Relaxed surfaces of NiCd2In (P63/mmc)

Miller indices refer to the conventional cell with roughly a = 4.5 Å, c = 8.4 Å. A slab's termination, or an adsorbate's site, needn't be the most stable one. Unless it was free, the lattice is the bulk crystal's, which may come from another functional.

A (11-20) slab with CO added as an adsorbate (1 C, 16 Cd, 8 In, 8 Ni and 1 O atoms), relaxed in RPBE with the first 16 atoms held:
34
Lattice="8.0435 0 0 0 8.6812 0 0 0 21.3459" pbc="T T F"
In 4.296 2.17 5.605
In 3.748 6.511 5.605
Cd 1.293 0.646 5.801
Cd 1.293 3.695 5.801
Cd 6.75 4.986 5.801
Cd 6.75 8.035 5.801
Ni 6.849 2.17 6.21
Ni 1.195 6.511 6.21
Ni 2.799 2.17 7.982
Ni 5.244 6.511 7.982
Cd 5.4 0.581 8.137
Cd 5.4 3.76 8.137
Cd 2.643 4.921 8.137
Cd 2.643 8.101 8.137
In 0.089 2.17 8.469
In 7.954 6.511 8.469
In 4.005 2.283 10.439
In 3.97 6.489 10.353
Cd 6.622 8.064 10.544
Ni 6.663 2.096 10.622
Cd 1.375 0.616 10.736
Ni 1.264 6.589 10.711
Cd 1.37 3.897 10.869
Cd 6.573 4.806 10.869
Ni 5.329 6.62 12.632
Cd 5.241 0.722 12.819
Ni 2.637 2.051 12.793
Cd 3.482 4.649 12.935
Cd 2.803 7.782 12.971
In 7.96 2.196 13.058
In 7.923 7.046 13.081
Cd 6.324 4.534 14.04
C 2.781 2.097 14.548
O 2.858 2.121 15.714

A (11-20) slab (16 Cd, 8 In and 8 Ni atoms), relaxed in RPBE with the first 16 atoms held:
32
Lattice="8.0435 0 0 0 8.6812 0 0 0 21.3459" pbc="T T F"
In 4.296 2.17 5.605
In 3.748 6.511 5.605
Cd 1.293 0.646 5.801
Cd 1.293 3.695 5.801
Cd 6.75 4.986 5.801
Cd 6.75 8.035 5.801
Ni 6.849 2.17 6.21
Ni 1.195 6.511 6.21
Ni 2.799 2.17 7.982
Ni 5.244 6.511 7.982
Cd 5.4 0.581 8.137
Cd 5.4 3.76 8.137
Cd 2.643 4.921 8.137
Cd 2.643 8.101 8.137
In 0.089 2.17 8.469
In 7.954 6.511 8.469
In 4.097 2.173 10.367
In 3.945 6.512 10.368
Cd 1.384 0.569 10.689
Cd 1.377 3.764 10.711
Cd 6.674 4.924 10.713
Cd 6.655 8.117 10.683
Ni 6.802 2.178 10.864
Ni 1.239 6.508 10.854
Ni 2.814 2.174 12.624
Ni 5.23 6.517 12.625
Cd 5.318 0.646 13.026
Cd 5.314 3.698 13.021
Cd 2.731 4.994 13.023
Cd 2.728 8.041 13.031
In 0.263 2.13 13.224
In 7.783 6.576 13.225

A (11-20) slab with CO2H added as an adsorbate (1 C, 16 Cd, 1 H, 8 In, 8 Ni and 2 O atoms), relaxed in RPBE with the first 16 atoms held:
36
Lattice="8.0435 0 0 0 8.6812 0 0 0 21.3459" pbc="T T F"
In 4.296 2.17 5.605
In 3.748 6.511 5.605
Cd 1.293 0.646 5.801
Cd 1.293 3.695 5.801
Cd 6.75 4.986 5.801
Cd 6.75 8.035 5.801
Ni 6.849 2.17 6.21
Ni 1.195 6.511 6.21
Ni 2.799 2.17 7.982
Ni 5.244 6.511 7.982
Cd 5.4 0.581 8.137
Cd 5.4 3.76 8.137
Cd 2.643 4.921 8.137
Cd 2.643 8.101 8.137
In 0.089 2.17 8.469
In 7.954 6.511 8.469
In 3.938 6.494 10.334
In 4.042 2.12 10.402
Cd 1.46 3.834 10.606
Cd 6.614 4.878 10.59
Cd 6.687 8.034 10.697
Cd 1.251 0.673 10.893
Ni 6.759 2.121 10.909
Ni 1.225 6.579 10.857
Ni 5.208 6.511 12.6
Ni 2.81 2.164 12.839
Cd 2.842 7.987 12.885
Cd 5.434 0.61 12.985
Cd 5.226 3.751 12.982
Cd 2.671 5.036 13.044
In 0.109 2.779 13.163
In 7.748 6.192 13.196
C 2.364 1.843 14.666
O 1.185 1.88 15.131
O 3.354 1.608 15.59
H 2.908 1.537 16.464

A (11-20) slab with CO2H added as an adsorbate (1 C, 16 Cd, 1 H, 8 In, 8 Ni and 2 O atoms), relaxed in RPBE with the first 16 atoms held:
36
Lattice="8.0435 0 0 0 8.6812 0 0 0 21.3459" pbc="T T F"
In 4.296 2.17 5.605
In 3.748 6.511 5.605
Cd 1.293 0.646 5.801
Cd 1.293 3.695 5.801
Cd 6.75 4.986 5.801
Cd 6.75 8.035 5.801
Ni 6.849 2.17 6.21
Ni 1.195 6.511 6.21
Ni 2.799 2.17 7.982
Ni 5.244 6.511 7.982
Cd 5.4 0.581 8.137
Cd 5.4 3.76 8.137
Cd 2.643 4.921 8.137
Cd 2.643 8.101 8.137
In 0.089 2.17 8.469
In 7.954 6.511 8.469
In 3.908 6.517 10.344
In 3.995 2.166 10.406
Cd 1.415 3.854 10.572
Cd 6.585 4.883 10.618
Cd 6.676 8.041 10.697
Ni 6.707 2.121 10.786
Cd 1.273 0.644 10.892
Ni 1.188 6.579 10.925
Ni 5.148 6.503 12.604
Cd 5.292 0.613 12.906
Ni 2.744 2.189 12.876
Cd 5.23 3.728 13.013
Cd 2.65 4.979 13.034
Cd 2.702 7.885 13.026
In 0.105 2.718 13.069
In 7.679 6.251 13.237
C 2.557 1.609 14.697
O 2.307 0.443 15.091
O 2.721 2.563 15.677
H 2.615 2.094 16.536

A (11-20) slab with CO2H added as an adsorbate (1 C, 16 Cd, 1 H, 8 In, 8 Ni and 2 O atoms), relaxed in RPBE with the first 16 atoms held:
36
Lattice="8.0435 0 0 0 8.6812 0 0 0 21.3459" pbc="T T F"
In 4.296 2.17 5.605
In 3.748 6.511 5.605
Cd 1.293 0.646 5.801
Cd 1.293 3.695 5.801
Cd 6.75 4.986 5.801
Cd 6.75 8.035 5.801
Ni 6.849 2.17 6.21
Ni 1.195 6.511 6.21
Ni 2.799 2.17 7.982
Ni 5.244 6.511 7.982
Cd 5.4 0.581 8.137
Cd 5.4 3.76 8.137
Cd 2.643 4.921 8.137
Cd 2.643 8.101 8.137
In 0.089 2.17 8.469
In 7.954 6.511 8.469
In 4.09 2.06 10.343
In 3.983 6.316 10.465
Cd 1.243 0.484 10.594
Cd 1.457 3.677 10.635
Cd 6.449 8.079 10.619
Ni 6.818 2.151 10.825
Cd 6.819 4.91 10.81
Ni 1.313 6.422 10.898
Ni 2.822 2.149 12.599
Cd 2.799 8.104 12.809
Cd 5.13 3.732 12.865
Ni 5.212 6.549 12.911
Cd 5.374 0.743 13.067
In 7.863 6.919 13.091
In 0.275 1.972 13.186
Cd 2.296 4.785 13.175
C 4.54 6.238 14.693
O 3.401 5.822 15.017
H 6.167 6.9 15.409
O 5.319 6.573 15.771
